Relaxed structures: Fm-3m KI(100) on Fm-3m Rb2SnCl6(100)

2 cells of KI(100) on 1 of Rb2SnCl6(100), with [010] along [011]; the film is strained by +1.1% and +1.1% in the plane and +0.1% along its normal. The learned potential PET-MAD placed the film on the substrate, for up to three pairs of terminations. DFT then relaxed up to 6 Å on each side of the interface, with the rest of the substrate held and the rest of the film rigid, and the same atoms of each slab alone.

The interface (24 Cl, 12 I, 12 K, 8 Rb and 4 Sn atoms), relaxed in r2SCAN+rVV10:
60
Lattice="7.087 0 0 0 7.087 0 0 0 56" pbc="T T F"
Cl 3.537 3.537 7.614
Rb 3.535 0.002 8.03
Cl 1.82 1.81 10.116
Cl 5.266 1.808 10.108
Sn 3.545 3.539 10.079
Cl 1.823 5.269 10.112
Cl 5.266 5.269 10.104
Cl 3.549 3.543 12.53
Rb 0.003 3.543 12.601
Rb 3.546 7.085 12.673
Cl 7.085 7.086 12.697
Sn 0 0 15.144
Cl 1.728 1.728 15.144
Cl 5.359 1.728 15.144
Cl 1.728 5.359 15.144
Cl 5.359 5.359 15.144
Cl 0 0 17.587
Rb 3.543 0 17.649
Rb 0 3.543 17.649
Cl 3.543 3.543 17.712
Cl 1.816 1.816 20.155
Cl 5.271 1.816 20.155
Sn 3.543 3.543 20.155
Cl 1.816 5.271 20.155
Cl 5.271 5.271 20.155
Cl 3.543 3.543 22.6
Rb 7.086 3.544 22.632
Rb 3.541 0 22.693
Cl 7.084 0 22.742
Cl 1.722 1.721 25.173
Cl 5.358 1.722 25.172
Cl 1.722 5.359 25.17
Cl 5.357 5.359 25.169
Sn 7.083 7.083 25.189
Rb 7.082 3.539 27.258
Cl 7.084 7.083 27.681
K 7.045 6.873 30.809
K 3.504 3.264 30.949
I 7.047 3.327 30.868
I 3.502 6.81 30.858
K 3.498 6.825 34.342
I 7.041 6.844 34.348
I 3.498 3.282 34.39
K 7.042 3.3 34.378
K 3.496 3.288 37.863
I 7.039 3.288 37.863
I 3.496 6.832 37.863
K 7.039 6.832 37.863
I 3.496 3.288 41.371
K 7.039 3.288 41.371
K 3.496 6.832 41.371
I 7.039 6.832 41.371
K 3.504 3.294 44.881
I 7.044 3.295 44.856
I 3.5 6.838 44.856
K 7.048 6.838 44.881
K 7.043 3.293 48.322
K 3.499 6.837 48.322
I 3.497 3.296 48.386
I 7.041 6.839 48.386

The strained slab of Fm-3m KI(100) alone (12 I and 12 K atoms), relaxed in r2SCAN+rVV10:
24
Lattice="7.087 0 0 0 7.087 0 0 0 30.72" pbc="T T F"
I 7.037 3.292 6.592
I 3.493 6.835 6.592
K 3.495 3.289 6.655
K 7.038 6.832 6.655
I 3.493 3.287 10.121
K 7.037 3.285 10.096
K 3.494 6.829 10.096
I 7.036 6.831 10.121
K 3.492 3.283 13.605
I 7.035 3.283 13.605
I 3.492 6.827 13.605
K 7.035 6.827 13.605
I 3.492 3.283 17.114
K 7.035 3.283 17.114
K 3.492 6.827 17.114
I 7.035 6.827 17.114
K 3.5 3.289 20.624
I 7.04 3.289 20.599
I 3.496 6.833 20.599
K 7.044 6.833 20.624
I 3.493 3.29 24.128
K 7.038 3.288 24.064
K 3.495 6.832 24.064
I 7.037 6.834 24.128
